Relaxed crystal structures

LiVO2 (R-3m), relaxed in r2SCAN:
{"group": "R-3m", "cell": {"a": 2.891, "c": 14.573}, "sites": [["Li", "3a", 0, 0, 0], ["V", "3b", 0, 0, 0.5], ["O", "6c", 0, 0, 0.2444]]}

LiVO2 (P63/mmc), no spin, relaxed in r2SCAN:
{"group": "P6_3/mmc", "cell": {"a": 2.717, "c": 10.076}, "sites": [["Li", "2a", 0, 0, 0], ["V", "2d", "1/3", "2/3", 0.75], ["O", "4f", "1/3", "2/3", 0.129]]}

LiMn2FeO4 (Pmn21), relaxed in r2SCAN:
{"group": "Pmn2_1", "cell": {"a": 6.517, "b": 5.557, "c": 5.244}, "sites": [["Li", "2a", 0, 0.1678, 0.5], ["Fe", "2a", 0, 0.83, 0.0025], ["Mn", "4b", 0.249, 0.3236, 0.0037], ["O", "4b", 0.2599, 0.3319, 0.3874], ["O", "2a", 0, 0.8364, 0.3624], ["O", "2a", 0, 0.148, 0.8798]]}

LiFe3O5 (P21), relaxed in r2SCAN:
{"group": "P2_1", "cell": {"a": 8.517, "b": 5.217, "c": 5.501, "beta": 108.35}, "sites": [["Li", "2a", 0.8998, 0, 0.5374], ["Fe", "2a", 0.0981, 0.0064, 0.1367], ["Fe", "2a", 0.2861, 0.0068, 0.7187], ["Fe", "2a", 0.5013, 0.0023, 0.3302], ["O", "2a", 0.6942, 0.4451, 0.9343], ["O", "2a", 0.8953, 0.3869, 0.5397], ["O", "2a", 0.0577, 0.3496, 0.124], ["O", "2a", 0.3093, 0.3501, 0.6801], ["O", "2a", 0.5374, 0.3519, 0.3758]]}

LiMn2FeO4 (I-42m), relaxed in r2SCAN:
{"group": "I-42m", "cell": {"a": 4.608, "c": 8.908}, "sites": [["Fe", "2a", 0, 0, 0], ["Li", "2b", 0, 0, 0.5], ["Mn", "4d", 0, 0.5, 0.25], ["O", "8i", 0.2398, 0.2398, 0.1199]]}

LiMnFeO3 (C2221), relaxed in r2SCAN:
{"group": "C222_1", "cell": {"a": 13.286, "b": 4.568, "c": 4.546}, "sites": [["Fe", "4a", 0.0802, 0, 0], ["Li", "4a", 0.422, 0, 0], ["Mn", "4a", 0.7519, 0, 0], ["O", "4b", 0, 0.7703, 0.25], ["O", "8c", 0.8383, 0.2425, 0.264]]}

LiFe2O3 (P21), relaxed in r2SCAN:
{"group": "P2_1", "cell": {"a": 4.366, "b": 4.684, "c": 6.689, "beta": 105.65}, "sites": [["Li", "2a", 0.0697, 0, 0.1569], ["Fe", "2a", 0.2629, 0.5325, 0.4836], ["Fe", "2a", 0.4408, 0.0251, 0.8291], ["O", "2a", 0.0975, 0.2388, 0.6612], ["O", "2a", 0.2677, 0.7569, 0.9912], ["O", "2a", 0.4126, 0.2327, 0.3309]]}

Li2MnFe2O5 (C2), relaxed in r2SCAN:
{"group": "C2", "cell": {"a": 9.996, "b": 4.444, "c": 10.068, "beta": 90.64}, "sites": [["Li", "2a", 0, -0.0046, 0], ["Li", "2b", 0, 0.5, 0.5], ["Li", "4c", 0.9027, -0.0027, 0.3029], ["Mn", "4c", 0.8031, 0.507, 0.101], ["Fe", "4c", 0.0964, 0.5008, 0.2057], ["Fe", "4c", 0.1988, 0.0047, 0.4044], ["O", "4c", 0.8519, 0.2604, 0.9407], ["O", "4c", 0.9554, 0.7442, 0.157], ["O", "4c", 0.0572, 0.2479, 0.351], ["O", "4c", 0.1576, 0.7498, 0.5452], ["O", "4c", 0.2571, 0.2499, 0.7413]]}
